Relaxed surfaces of Zr6ON2 (Pnnm)

Miller indices refer to the conventional cell with roughly a = 5.2 Å, b = 5.7 Å, c = 9.9 Å. A slab's termination, or an adsorbate's site, needn't be the most stable one. Unless it was free, the lattice is the bulk crystal's, which may come from another functional.

A (100) slab with Zr36O6 beyond the crystal's formula (N8O10Zr60), relaxed in r2SCAN:
78
Lattice="9.8514 0 0 0 11.3231 0 0 0 27.9944" pbc="T T F"
O 4.926 8.473 7.899
Zr 1.59 4.695 8.818
Zr 8.262 4.695 8.818
Zr 3.315 7.564 8.816
Zr 6.537 7.564 8.816
Zr 4.926 10.345 8.807
Zr 1.578 10.407 8.84
Zr 8.274 10.407 8.84
Zr 0 1.895 8.893
Zr 3.319 1.902 8.885
Zr 6.532 1.902 8.885
Zr 4.926 4.681 8.89
Zr 0 7.551 8.895
O 0 0.032 10.134
O 0 5.684 10.106
Zr 3.311 3.824 11.337
Zr 6.54 3.824 11.337
Zr 3.296 9.489 11.331
Zr 6.555 9.489 11.331
Zr 1.684 0.863 11.364
Zr 8.167 0.863 11.364
Zr 4.926 0.958 11.448
Zr 0 3.813 11.388
Zr 1.674 6.493 11.364
Zr 8.177 6.493 11.364
Zr 4.926 6.615 11.436
Zr 0 9.478 11.387
N 3.309 0.024 12.691
N 6.543 0.024 12.691
O 4.926 2.824 12.686
N 3.319 5.674 12.688
N 6.532 5.674 12.688
O 4.926 8.482 12.671
Zr 4.926 4.746 13.943
Zr 4.926 10.397 13.927
Zr 3.249 1.9 14.022
Zr 6.603 1.9 14.022
Zr 1.677 4.726 13.977
Zr 8.175 4.726 13.977
Zr 3.239 7.568 13.995
Zr 6.613 7.568 13.995
Zr 1.687 10.403 13.996
Zr 8.164 10.403 13.996
Zr 0 1.905 14.068
Zr 0 7.577 14.053
N 1.612 2.851 15.308
N 8.24 2.851 15.308
O 0 5.653 15.3
N 1.613 8.509 15.302
N 8.239 8.509 15.302
O 0 11.314 15.331
Zr 4.926 0.981 16.6
Zr 3.24 3.687 16.635
Zr 6.611 3.687 16.635
Zr 0 3.79 16.551
Zr 4.926 6.648 16.613
Zr 1.616 6.656 16.648
Zr 8.236 6.656 16.648
Zr 3.254 9.33 16.627
Zr 6.598 9.33 16.627
Zr 0 9.446 16.556
Zr 1.629 0.997 16.671
Zr 8.223 0.997 16.671
O 4.926 2.859 17.864
O 4.926 8.52 17.885
Zr 1.612 4.739 19.107
Zr 4.926 4.728 19.1
Zr 8.24 4.739 19.107
Zr 0 7.509 19.102
Zr 4.926 10.38 19.101
Zr 0 1.855 19.19
Zr 3.352 1.914 19.16
Zr 6.499 1.914 19.16
Zr 3.332 7.525 19.171
Zr 6.519 7.525 19.171
Zr 1.61 10.395 19.178
Zr 8.242 10.395 19.178
O 0 11.304 20.096

A (100) slab with Zr30O5 beyond the crystal's formula (N10O10Zr60), relaxed in r2SCAN:
80
Lattice="9.8514 0 0 0 11.3231 0 0 0 27.9944" pbc="T T F"
O 4.946 8.476 7.9
Zr 3.266 1.922 8.818
Zr 1.564 4.616 8.819
Zr 8.232 4.694 8.832
Zr 3.337 7.562 8.797
Zr 6.557 7.559 8.823
Zr 4.949 10.344 8.814
Zr 8.27 10.408 8.834
Zr 0.104 1.874 8.859
Zr 6.534 1.887 8.883
Zr 4.922 4.694 8.916
Zr 9.823 7.551 8.879
Zr 1.592 10.363 8.853
O 0.008 0.048 10.131
N 1.632 2.817 10.132
O 0.014 5.664 10.103
Zr 3.31 9.485 11.333
Zr 6.557 9.495 11.336
Zr 1.681 0.93 11.358
Zr 8.166 0.876 11.372
Zr 4.92 0.962 11.442
Zr 0.054 3.794 11.386
Zr 3.257 3.788 11.355
Zr 6.53 3.818 11.359
Zr 1.685 6.522 11.354
Zr 8.185 6.49 11.369
Zr 9.826 9.478 11.383
Zr 4.929 6.611 11.453
N 3.293 0.013 12.693
N 6.53 0.029 12.692
O 4.925 2.834 12.69
N 3.326 5.677 12.683
N 6.535 5.675 12.701
O 4.922 8.489 12.676
Zr 4.924 10.403 13.928
Zr 3.239 1.906 14.012
Zr 6.591 1.901 14.022
Zr 9.838 1.904 14.047
Zr 1.66 4.735 13.96
Zr 4.914 4.743 13.967
Zr 8.167 4.731 13.997
Zr -0.001 7.582 14.047
Zr 3.237 7.566 13.987
Zr 6.605 7.58 14.011
Zr 1.686 10.411 14
Zr 8.162 10.406 13.991
N 8.219 2.843 15.307
N 1.602 2.861 15.303
O 9.849 5.667 15.298
N 1.612 8.506 15.294
N 8.251 8.514 15.307
O 0 11.319 15.325
Zr 9.845 3.79 16.545
Zr 0.006 9.447 16.549
Zr 4.901 0.984 16.608
Zr 3.242 3.705 16.626
Zr 6.61 3.762 16.644
Zr 1.606 6.65 16.632
Zr 4.983 6.631 16.611
Zr 8.184 6.621 16.636
Zr 3.262 9.325 16.623
Zr 6.61 9.362 16.637
Zr 1.631 1.007 16.664
Zr 8.236 0.995 16.659
O 4.936 2.881 17.866
N 6.559 5.651 17.863
O 4.941 8.502 17.889
Zr 1.609 4.722 19.099
Zr 5.034 4.708 19.139
Zr 9.849 7.523 19.087
Zr 4.899 10.388 19.115
Zr 0.017 1.86 19.174
Zr 3.35 1.919 19.165
Zr 6.515 1.874 19.15
Zr 8.197 4.764 19.186
Zr 3.302 7.524 19.157
Zr 6.494 7.452 19.17
Zr 1.628 10.397 19.176
Zr 8.259 10.402 19.192
O 0.016 11.313 20.093

A (100) slab with Zr6O3 beyond the crystal's formula (N14O10Zr48), relaxed in r2SCAN:
72
Lattice="5.6616 0 0 0 19.7028 0 0 0 25.3955" pbc="T T F"
O 5.658 19.693 7.845
N 2.764 8.175 7.928
O 5.61 9.852 7.863
Zr 4.843 1.633 8.749
Zr 4.651 8.206 8.676
Zr 4.834 18.055 8.749
Zr 1.819 3.29 8.845
Zr 1.885 6.564 8.835
Zr 1.828 9.805 8.767
Zr 4.813 11.509 8.781
Zr 4.8 4.902 8.857
Zr 1.805 13.2 8.852
Zr 4.764 14.77 8.867
Zr 1.797 16.375 8.871
Zr 1.858 19.693 8.855
N 5.639 3.324 10.133
O 2.877 4.895 10.148
N 5.62 6.508 10.125
N 5.638 13.177 10.15
O 2.863 14.788 10.136
N 5.632 16.387 10.145
Zr 0.971 4.92 11.342
Zr 0.921 1.656 11.377
Zr 3.761 3.209 11.368
Zr 3.755 6.62 11.375
Zr 0.912 8.158 11.364
Zr 0.921 11.528 11.388
Zr 3.755 13.088 11.38
Zr 0.938 14.784 11.366
Zr 3.754 16.488 11.368
Zr 0.921 18.049 11.375
Zr 3.76 19.7 11.43
Zr 3.775 9.862 11.455
O 0 0 12.698
N 2.832 1.599 12.697
N 2.825 8.242 12.691
O 0 9.851 12.698
N 2.836 11.46 12.705
N 2.829 18.104 12.699
Zr 1.887 9.841 13.941
Zr 1.902 0.003 13.965
Zr 4.74 1.653 14.021
Zr 1.908 3.215 14.028
Zr 4.723 4.918 14.03
Zr 1.906 6.614 14.015
Zr 4.74 8.174 14.007
Zr 4.75 11.545 14.032
Zr 1.906 13.083 14.02
Zr 1.9 16.494 14.027
Zr 4.74 18.046 14.018
Zr 4.69 14.782 14.053
N 0.024 6.525 15.246
O 2.784 14.808 15.247
N 0.03 3.316 15.251
O 2.799 4.915 15.259
N 0.042 13.195 15.27
N 0.023 16.379 15.262
Zr 3.803 0.009 16.541
Zr 3.864 3.328 16.525
Zr 0.898 4.933 16.529
Zr 3.857 6.503 16.543
Zr 0.861 14.801 16.538
Zr 0.827 1.648 16.646
Zr 0.849 8.193 16.615
Zr 3.833 9.898 16.629
Zr 3.776 13.139 16.561
Zr 3.842 16.413 16.551
Zr 0.819 18.07 16.647
Zr 1.01 11.497 16.719
O 0.052 9.851 17.532
N 2.898 11.528 17.468
O 0.004 0.01 17.551
